Relaxed surfaces of Fe (Im-3m)

Miller indices refer to the conventional cell with roughly a = 2.9 Å. A slab's termination, or an adsorbate's site, needn't be the most stable one. Unless it was free, the lattice is the bulk crystal's, which may come from another functional.

A (110) slab with C added as an adsorbate (CFe35, net moment 85.9 μB), relaxed in RPBE with the first 21 atoms held:
36
Lattice="-4.1296 4.6721 0 -6.6074 -2.3361 0 0 0 22.2323" pbc="T T F"
Fe -7.433 0 5.793
Fe -4.956 0 5.793
Fe -2.478 0 5.793
Fe 0 0 5.793
Fe -8.259 2.336 5.793
Fe -5.781 2.336 5.793
Fe -3.304 2.336 5.793
Fe -5.781 -1.168 7.823
Fe -3.304 -1.168 7.823
Fe -9.085 1.168 7.823
Fe -6.607 1.168 7.823
Fe -4.13 1.168 7.823
Fe -1.652 1.168 7.823
Fe -4.956 3.504 7.823
Fe -7.433 0 9.866
Fe -4.956 0 9.866
Fe -2.478 0 9.866
Fe 0 0 9.866
Fe -8.259 2.336 9.866
Fe -5.781 2.336 9.866
Fe -3.304 2.336 9.866
Fe -3.313 -1.164 11.921
Fe -9.081 1.159 11.932
Fe -6.611 1.177 11.932
Fe -4.116 1.189 11.878
Fe -1.642 1.164 11.921
Fe -4.969 3.483 11.878
Fe -5.781 -1.168 11.971
Fe -2.478 0 13.934
Fe -4.792 0.246 13.924
Fe -4.293 4.426 13.924
Fe -7.36 -0.024 13.982
Fe -3.248 2.309 13.965
Fe -8.332 2.36 13.982
Fe -5.837 2.364 13.965
C -5.781 -1.168 14.39

A (110) slab with O added as an adsorbate (Fe35O, net moment 87.2 μB), relaxed in RPBE with the first 21 atoms held:
36
Lattice="-4.1296 4.6721 0 -6.6074 -2.3361 0 0 0 22.2323" pbc="T T F"
Fe -7.433 0 5.793
Fe -4.956 0 5.793
Fe -2.478 0 5.793
Fe 0 0 5.793
Fe -8.259 2.336 5.793
Fe -5.781 2.336 5.793
Fe -3.304 2.336 5.793
Fe -5.781 -1.168 7.823
Fe -3.304 -1.168 7.823
Fe -9.085 1.168 7.823
Fe -6.607 1.168 7.823
Fe -4.13 1.168 7.823
Fe -1.652 1.168 7.823
Fe -4.956 3.504 7.823
Fe -7.433 0 9.866
Fe -4.956 0 9.866
Fe -2.478 0 9.866
Fe 0 0 9.866
Fe -8.259 2.336 9.866
Fe -5.781 2.336 9.866
Fe -3.304 2.336 9.866
Fe -5.781 -1.168 11.886
Fe -9.078 1.169 11.921
Fe -6.615 1.167 11.921
Fe -4.129 1.173 11.905
Fe -1.646 1.172 11.919
Fe -7.439 3.5 11.919
Fe -4.957 3.499 11.905
Fe -2.478 0 13.919
Fe -4.912 0.056 13.926
Fe -5.795 2.334 13.922
Fe -3.29 2.338 13.922
Fe -4.173 4.616 13.926
Fe -7.401 0.002 14.012
Fe -8.292 2.334 14.012
O -5.781 -1.168 15.013

A (110) slab with O added as an adsorbate (Fe35O, net moment 86.9 μB), relaxed in RPBE with the first 21 atoms held:
36
Lattice="-4.1296 4.6721 0 -6.6074 -2.3361 0 0 0 22.2323" pbc="T T F"
Fe -7.433 0 5.793
Fe -4.956 0 5.793
Fe -2.478 0 5.793
Fe 0 0 5.793
Fe -8.259 2.336 5.793
Fe -5.781 2.336 5.793
Fe -3.304 2.336 5.793
Fe -5.781 -1.168 7.823
Fe -3.304 -1.168 7.823
Fe -9.085 1.168 7.823
Fe -6.607 1.168 7.823
Fe -4.13 1.168 7.823
Fe -1.652 1.168 7.823
Fe -4.956 3.504 7.823
Fe -7.433 0 9.866
Fe -4.956 0 9.866
Fe -2.478 0 9.866
Fe 0 0 9.866
Fe -8.259 2.336 9.866
Fe -5.781 2.336 9.866
Fe -3.304 2.336 9.866
Fe -5.793 -1.165 11.908
Fe -3.314 -1.167 11.923
Fe -9.091 1.171 11.898
Fe -6.615 1.175 11.904
Fe -4.125 1.176 11.92
Fe -1.654 1.168 11.914
Fe -4.964 3.512 11.916
Fe -7.445 0.008 13.93
Fe -4.975 0.018 13.905
Fe -2.497 0.023 13.935
Fe -5.818 2.348 13.921
Fe -6.645 -2.293 13.989
Fe -3.348 2.333 13.964
Fe -8.272 2.374 13.965
O -9.49 1.451 15.059
